Relaxed crystal structures

MgTeO3·6H2O (R3), relaxed in r2SCAN+D3:
{"group": "R3", "cell": {"a": 8.933, "c": 8.794}, "sites": [["Mg", "3a", 0, 0, 0], ["H", "9b", 0.0222, 0.1835, 0.2533], ["H", "9b", 0.0238, 0.408, 0.7853], ["H", "9b", 0.0313, 0.5546, 0.5077], ["H", "9b", 0.1345, 0.7611, 0.4956], ["Te", "3a", 0, 0, 0.5395], ["O", "9b", 0.0074, 0.8128, 0.8687], ["O", "9b", 0.0591, 0.2044, 0.4339], ["O", "9b", 0.1493, 0.4757, 0.81]]}

Mg(HSO4)2·H2O (P2/c), relaxed in r2SCAN+D3:
{"group": "P2/c", "cell": {"a": 8.582, "b": 5.749, "c": 7.452, "beta": 115.08}, "sites": [["Mg", "2a", 0, 0, 0], ["S", "4g", 0.2629, 0.7037, 0.3822], ["O", "2e", 0, 0.1914, 0.25], ["O", "4g", 0.1353, 0.7422, 0.1799], ["O", "4g", 0.2226, 0.8349, 0.5251], ["O", "4g", 0.2873, 0.4547, 0.4277], ["O", "4g", 0.4325, 0.8, 0.3885], ["H", "4g", 0.1016, 0.2948, 0.3077], ["H", "4g", 0.5354, 0.703, 0.4653]]}

MgF2·4H2O (I4/m), relaxed in r2SCAN+D3:
{"group": "I4/m", "cell": {"a": 5.93, "c": 7.206}, "sites": [["Mg", "2a", 0, 0, 0], ["F", "4e", 0, 0, 0.2709], ["O", "8h", 0.2949, 0.19, 0], ["H", "16i", 0.3548, 0.2732, 0.1052]]}

MgF2·5H2O (C2/c), relaxed in r2SCAN+D3:
{"group": "C2/c", "cell": {"a": 9.978, "b": 11.718, "c": 5.364, "beta": 96.52}, "sites": [["Mg", "4e", 0, 0.0613, 0.25], ["F", "8f", 0.8868, 0.955, 0.0279], ["O", "8f", 0.8895, 0.1905, 0.0695], ["O", "8f", 0.6719, 0.1163, 0.6914], ["O", "4e", 0, 0.4297, 0.75], ["H", "8f", 0.8118, 0.1635, 0.9604], ["H", "8f", 0.8629, 0.2568, 0.1632], ["H", "8f", 1.0418, 0.381, 0.8834], ["H", "8f", 0.7535, 0.0901, 0.6171], ["H", "8f", 0.6239, 0.0469, 0.7293]]}

MgF2·5H2O (P-1), relaxed in r2SCAN+D3:
{"group": "P-1", "cell": {"a": 5.224, "b": 6.974, "c": 8.151, "alpha": 85.09, "beta": 89.55, "gamma": 89.64}, "sites": [["Mg", "2i", 0.2469, 0.0504, 0.0802], ["O", "2i", 0.0356, 0.2759, 0.1687], ["O", "2i", 0.2029, 0.1966, 0.5724], ["O", "2i", 0.2663, 0.5972, 0.5654], ["O", "2i", 0.3416, 0.5505, 0.2393], ["O", "2i", 0.3692, 0.9977, 0.3155], ["H", "2i", 0.1172, 0.7024, 0.8969], ["H", "2i", 0.1238, 0.1605, 0.6811], ["H", "2i", 0.1272, 0.398, 0.1806], ["H", "2i", 0.1434, 0.68, 0.6148], ["H", "2i", 0.2149, 0.3368, 0.5654], ["H", "2i", 0.2917, 0.0622, 0.4055], ["H", "2i", 0.2932, 0.6101, 0.3393], ["H", "2i", 0.3857, 0.6547, 0.155], ["H", "2i", 0.4027, 0.5736, 0.6465], ["H", "2i", 0.4857, 0.0796, 0.6402], ["F", "2i", 0.0613, 0.1095, 0.8724], ["F", "2i", 0.4329, 0.8205, 0.0023]]}

MgCl2·6H2O (C2/m), relaxed in r2SCAN+D3:
{"group": "C2/m", "cell": {"a": 9.787, "b": 6.825, "c": 6.08, "beta": 93.15}, "sites": [["Mg", "2a", 0, 0, 0], ["Cl", "4i", 0.3127, 0, 0.6068], ["O", "4i", 0.2013, 0, 0.1098], ["O", "8j", 0.9548, 0.2166, 0.2202], ["H", "4i", 0.2401, 0, 0.2608], ["H", "4i", 0.2761, 0, 0.0127], ["H", "8j", 0.8811, 0.2045, 0.3194], ["H", "8j", 1.0232, 0.3062, 0.286]]}

MgF2·5H2O (Pbcn), relaxed in r2SCAN+D3:
{"group": "Pbcn", "cell": {"a": 10.556, "b": 10.23, "c": 5.45}, "sites": [["Mg", "4c", 0, 0.0671, 0.25], ["F", "8d", 0.0996, 0.9388, 0.0595], ["O", "8d", 0.1174, 0.2071, 0.0961], ["O", "8d", 0.3094, 0.0768, 0.7925], ["O", "4c", 0, 0.3788, 0.75], ["H", "8d", 0.1894, 0.1675, 1.0136], ["H", "8d", 0.1481, 0.2872, 0.1832], ["H", "8d", 0.027, 0.3188, 0.8789], ["H", "8d", 0.2364, 0.0577, 0.685], ["H", "8d", 0.3707, 0.0065, 0.7675]]}

MgF2·4H2O (P21/c), relaxed in r2SCAN+D3:
{"group": "P2_1/c", "cell": {"a": 2.972, "b": 6.155, "c": 14.219, "beta": 106.92}, "sites": [["Mg", "2a", 0, 0, 0], ["F", "4e", 0.4494, 0.1996, 0.9677], ["O", "4e", 0.1795, 0.1133, 0.1454], ["O", "4e", -0.0481, 0.4639, 0.8332], ["H", "4e", 0.1338, 0.2729, 0.1467], ["H", "4e", -0.0341, 0.0588, 0.18], ["H", "4e", 0.1205, 0.3775, 0.891], ["H", "4e", 0.6355, 0.4068, 0.8113]]}

Mg(HSO4)2·2H2O (P-1), relaxed in r2SCAN+D3:
{"group": "P-1", "cell": {"a": 5.29, "b": 7.281, "c": 5.957, "alpha": 65.23, "beta": 63.88, "gamma": 72.29}, "sites": [["Mg", "1a", 0, 0, 0], ["S", "2i", 0.3964, 0.3014, 0.9157], ["O", "2i", 0.2106, 0.2454, 0.8414], ["O", "2i", 0.6851, 0.191, 0.8456], ["O", "2i", 0.2722, 0.2911, 0.1947], ["O", "2i", 0.4111, 0.5306, 0.7442], ["O", "2i", 0.7938, 0.0536, 0.3521], ["H", "2i", 0.7472, 0.9434, 0.522], ["H", "2i", 0.8177, 0.1671, 0.3811], ["H", "2i", 0.5547, 0.5878, 0.7542]]}

MgF2·5H2O (P-1), relaxed in r2SCAN+D3:
{"group": "P-1", "cell": {"a": 6.033, "b": 6.681, "c": 7.998, "alpha": 111.4, "beta": 110.03, "gamma": 87.97}, "sites": [["Mg", "2i", 0.2526, 0.5007, 0.0078], ["F", "2i", 0.0336, 0.3618, 0.0786], ["F", "2i", 0.4503, 0.6238, 0.9026], ["O", "2i", 0.8508, 0.7585, 0.2669], ["O", "2i", 0.3895, 0.7619, 0.2689], ["O", "2i", 0.3405, 0.1886, 0.3213], ["O", "2i", 0.2122, 0.962, 0.914], ["O", "2i", 0.2053, 0.6029, 0.5048], ["H", "2i", 0.0877, 0.868, 0.9087], ["H", "2i", 0.3384, 0.8661, 0.9122], ["H", "2i", -0.005, 0.7357, 0.3595], ["H", "2i", 0.3494, 0.9106, 0.2946], ["H", "2i", 0.8742, 0.8867, 0.2399], ["H", "2i", 0.5612, 0.7722, 0.3012], ["H", "2i", 0.2995, 0.163, 0.1857], ["H", "2i", 0.6391, 0.3159, 0.4502], ["H", "2i", 0.1943, 0.6001, 0.6216], ["H", "2i", 0.2679, 0.3197, 0.3721]]}

MgF2·5H2O (C2/c), relaxed in r2SCAN+D3:
{"group": "C2/c", "cell": {"a": 17.307, "b": 5.643, "c": 5.605, "beta": 96.07}, "sites": [["Mg", "4c", 0.25, 0.25, 0], ["F", "8f", 0.2632, 1.0347, 0.2922], ["O", "8f", 0.3704, 0.3123, -0.0028], ["O", "8f", 0.3829, 0.7739, 0.0419], ["O", "4e", 0.5, 0.1196, 0.25], ["H", "8f", 0.3758, 0.4878, 0.0008], ["H", "8f", 0.3781, 0.266, 0.8304], ["H", "8f", 0.3357, 0.8447, -0.0443], ["H", "8f", 0.4271, 0.85, -0.0207], ["H", "8f", 0.4599, 0.2184, 0.163]]}
